Relaxed surfaces of PbCd7Be8Te16 (P-4)

Miller indices refer to the conventional cell with roughly a = 8.7 Å, c = 11.8 Å. A slab's termination, or an adsorbate's site, needn't be the most stable one. Unless it was free, the lattice is the bulk crystal's, which may come from another functional.

A (100) slab (16 Be, 14 Cd, 2 Pb and 32 Te atoms), relaxed in r2SCAN+rVV10 with the first 32 atoms held:
64
Lattice="8.7799 0 0 0 11.7528 0 0 0 30.241" pbc="T T F"
Te 6.341 4.431 11.621
Te 1.969 10.297 11.607
Be 0 0.033 11.83
Cd 4.39 0 11.83
Cd 0 5.851 11.83
Be 4.39 5.876 11.83
Te 2.439 4.431 12.039
Te 6.811 10.297 12.054
Te 0.23 1.618 13.663
Te 4.599 7.322 13.781
Be 2.23 2.977 14.003
Cd 6.551 2.964 14.028
Cd 2.192 8.789 13.991
Be 6.563 8.776 13.99
Te 8.555 7.335 14.236
Te 4.167 1.455 14.251
Te 1.984 4.418 15.995
Te 6.223 10.135 15.99
Pb 0 0 16.22
Be 0 5.876 16.22
Cd 4.39 5.902 16.22
Be 4.39 11.72 16.22
Te 6.796 4.418 16.445
Te 2.557 10.135 16.451
Te 4.613 1.455 18.189
Te 0.225 7.335 18.204
Cd 2.229 2.964 18.412
Be 6.55 2.977 18.437
Cd 6.588 8.789 18.449
Be 2.217 8.776 18.45
Te 4.181 7.322 18.659
Te 8.55 1.618 18.778
Pb 0.076 0.396 7.097
Te 1.969 4.326 7.15
Te 6.417 10.307 7.155
Te 6.857 4.224 7.547
Te 2.415 10.196 7.577
Cd 4.379 5.424 8.008
Be 0.083 5.457 8.04
Be 4.472 11.353 8.008
Te 4.576 1.512 9.447
Te 0.198 7.372 9.446
Cd 2.136 2.968 9.631
Be 6.591 2.964 9.631
Be 2.181 8.863 9.601
Cd 6.603 8.927 9.576
Te 8.539 1.465 9.877
Te 4.194 7.431 9.915
Te 1.972 10.35 20.313
Te 6.346 4.461 20.361
Be 0.011 0.072 20.698
Cd 4.358 0.061 20.663
Be 4.39 5.906 20.684
Cd 8.747 5.916 20.665
Te 2.393 4.436 20.832
Te 6.79 10.339 20.805
Be 6.668 8.427 22.224
Be 2.288 2.524 22.257
Cd 6.614 2.483 22.303
Cd 2.19 8.394 22.278
Te 4.662 7.209 22.735
Te 0.298 1.289 22.804
Te 4.187 1.406 23.132
Te 8.558 7.307 23.115

A (100) slab (16 Be, 14 Cd, 2 Pb and 32 Te atoms), relaxed in r2SCAN+rVV10 with the first 32 atoms held:
64
Lattice="8.7799 0 0 0 11.7528 0 0 0 30.3706" pbc="T T F"
Te 1.984 4.418 11.598
Te 6.223 10.135 11.593
Pb 0 0 11.823
Be 0 5.876 11.823
Cd 4.39 5.902 11.823
Be 4.39 11.72 11.823
Te 6.796 4.418 12.048
Te 2.557 10.135 12.054
Te 4.613 1.455 13.792
Te 0.225 7.335 13.807
Cd 2.229 2.964 14.015
Be 6.55 2.977 14.04
Be 2.217 8.776 14.053
Cd 6.588 8.789 14.052
Te 4.181 7.322 14.263
Te 8.55 1.618 14.381
Te 6.341 4.431 16.004
Te 1.969 10.297 15.99
Be 0 0.033 16.213
Cd 4.39 0 16.213
Cd 0 5.851 16.213
Be 4.39 5.876 16.213
Te 2.439 4.431 16.423
Te 6.811 10.297 16.437
Te 0.23 1.618 18.046
Te 4.599 7.322 18.164
Be 2.23 2.977 18.387
Cd 6.551 2.964 18.412
Cd 2.192 8.789 18.374
Be 6.563 8.776 18.373
Te 4.167 1.455 18.634
Te 8.555 7.335 18.619
Te 6.375 4.336 7.072
Te 1.99 10.184 7.102
Te 2.505 4.244 7.472
Te 6.857 10.084 7.508
Cd 0.013 5.395 7.926
Be 4.499 5.457 7.947
Be 0.087 11.334 7.933
Cd 4.391 11.289 7.949
Te 0.183 1.614 9.12
Te 4.591 7.325 9.394
Be 2.21 2.978 9.544
Cd 2.174 8.819 9.549
Be 6.581 8.776 9.55
Cd 6.526 3.011 9.571
Te 4.162 1.492 9.916
Te 8.568 7.358 9.899
Te 1.992 4.41 20.34
Te 6.325 10.285 20.305
Be 0.032 5.886 20.628
Cd 4.372 5.902 20.631
Be 4.405 0.055 20.668
Te 6.808 4.429 20.808
Te 2.444 10.285 20.794
Pb 8.73 0.326 20.871
Be 2.313 8.377 22.215
Cd 6.6 8.327 22.268
Cd 2.175 2.649 22.543
Be 6.698 2.689 22.458
Te 4.679 1.357 22.729
Te 0.304 7.158 22.702
Te 4.19 7.243 23.11
Te 8.543 1.958 23.732

A (112) slab (24 Be, 21 Cd, 3 Pb and 48 Te atoms), relaxed in r2SCAN+rVV10 with the first 32 atoms held:
96
Lattice="12.4167 0 0 0 17.0968 0 0 0 25.7137" pbc="T T F"
Te 4.563 11.969 11.478
Te 10.863 12.007 11.665
Te 11.185 7.494 11.839
Cd 9.334 9.631 11.837
Be 3.144 1.101 11.908
Be 9.272 1.114 11.895
Cd 3.104 5.338 11.855
Cd 9.313 5.373 11.892
Te 4.965 7.478 11.873
Cd 3.083 9.593 11.873
Be 3.104 13.882 11.85
Be 9.313 13.926 11.897
Te 4.339 16.03 11.865
Te 10.446 16.075 12.046
Te 4.681 3.002 12.112
Te 10.855 3.002 12.093
Te 1.562 1.195 13.803
Te 7.736 1.213 13.805
Be 0 3.101 14.008
Be 6.208 3.101 14.008
Te 1.244 5.238 13.993
Te 7.44 5.204 14.007
Be 6.199 7.32 14.007
Be 0.009 7.378 13.952
Cd 0 11.649 14.008
Pb 6.208 11.649 14.008
Te 1.87 13.778 13.996
Cd 0.026 15.926 14.041
Cd 6.182 15.957 14.012
Te 8.179 13.957 14.051
Te 7.854 9.106 14.188
Te 1.554 9.291 14.236
Te 10.198 16.571 6.731
Te 4.672 16.553 7.277
Te 4.487 3.44 7.434
Te 5.089 11.96 7.419
Te 10.602 3.373 7.458
Te 11.229 11.999 7.518
Te 11.026 7.341 7.684
Te 4.824 7.381 7.713
Cd 9.548 14.191 7.941
Be 9.486 1.319 7.978
Cd 3.562 14.163 8.129
Be 3.577 1.373 8.151
Be 9.697 5.441 8.227
Be 3.511 5.467 8.225
Cd 3.541 9.793 8.181
Cd 9.755 9.751 8.168
Pb 12.134 16.237 9.412
Te 1.545 5.651 9.544
Te 7.755 5.662 9.578
Be 6.175 11.87 9.594
Cd 6.151 3.342 9.703
Cd 12.328 3.34 9.68
Be 0.006 7.579 9.673
Be 6.208 7.586 9.71
Te 1.215 9.73 9.721
Te 7.44 9.732 9.725
Be 12.351 11.87 9.674
Cd 6.143 16.155 9.658
Te 7.99 1.197 9.827
Te 1.889 1.292 9.818
Te 1.498 13.781 9.97
Te 7.695 13.794 9.995
Te 4.602 7.484 15.922
Te 10.898 7.461 15.908
Te 4.892 3.028 16.087
Te 11.127 2.987 16.084
Te 10.549 11.544 16.134
Cd 3.065 0.874 16.206
Cd 9.258 0.859 16.185
Cd 9.275 5.145 16.185
Cd 2.985 5.181 16.23
Be 9.323 9.351 16.17
Be 3.053 13.688 16.216
Be 9.365 13.717 16.213
Be 2.979 9.345 16.261
Te 4.627 15.609 16.319
Te 4.182 11.502 16.422
Te 10.887 15.655 16.366
Be 6.593 15.818 17.635
Be 0.416 2.885 17.747
Be 6.625 2.853 17.702
Cd 6.673 7.095 17.732
Cd 0.429 11.529 17.734
Cd 6.641 11.509 17.728
Be 0.402 15.88 17.705
Te 7.925 13.919 18.175
Te 1.684 13.953 18.22
Te 8.215 9.312 18.343
Te 7.527 0.773 18.407
Te 1.815 9.218 18.392
Te 1.364 0.826 18.453
Te 7.808 4.726 18.576
Te 1.517 4.813 18.579
Pb 12.052 7.18 18.679
